Relaxed structures from a DFT study of WO2Cl2 (Pmc21)

They can include metastable forms and reference structures, such as a clean host or a free molecule. Learned potentials proposed many of the starting structures, and made any amorphous part.

A crystal (WO2Cl2), relaxed in rev-vdW-DF2:
{"group": "Pmc2_1", "cell": {"a": 8.06, "b": 3.881, "c": 7.662}, "sites": [["Cl", "4c", 0.2828, 0.0162, 0.047], ["O", "2a", 0, 0.0064, 0.2828], ["O", "2a", 0, 0.4922, 0.0308], ["W", "2a", 0, 0.0531, 0.5145]]}
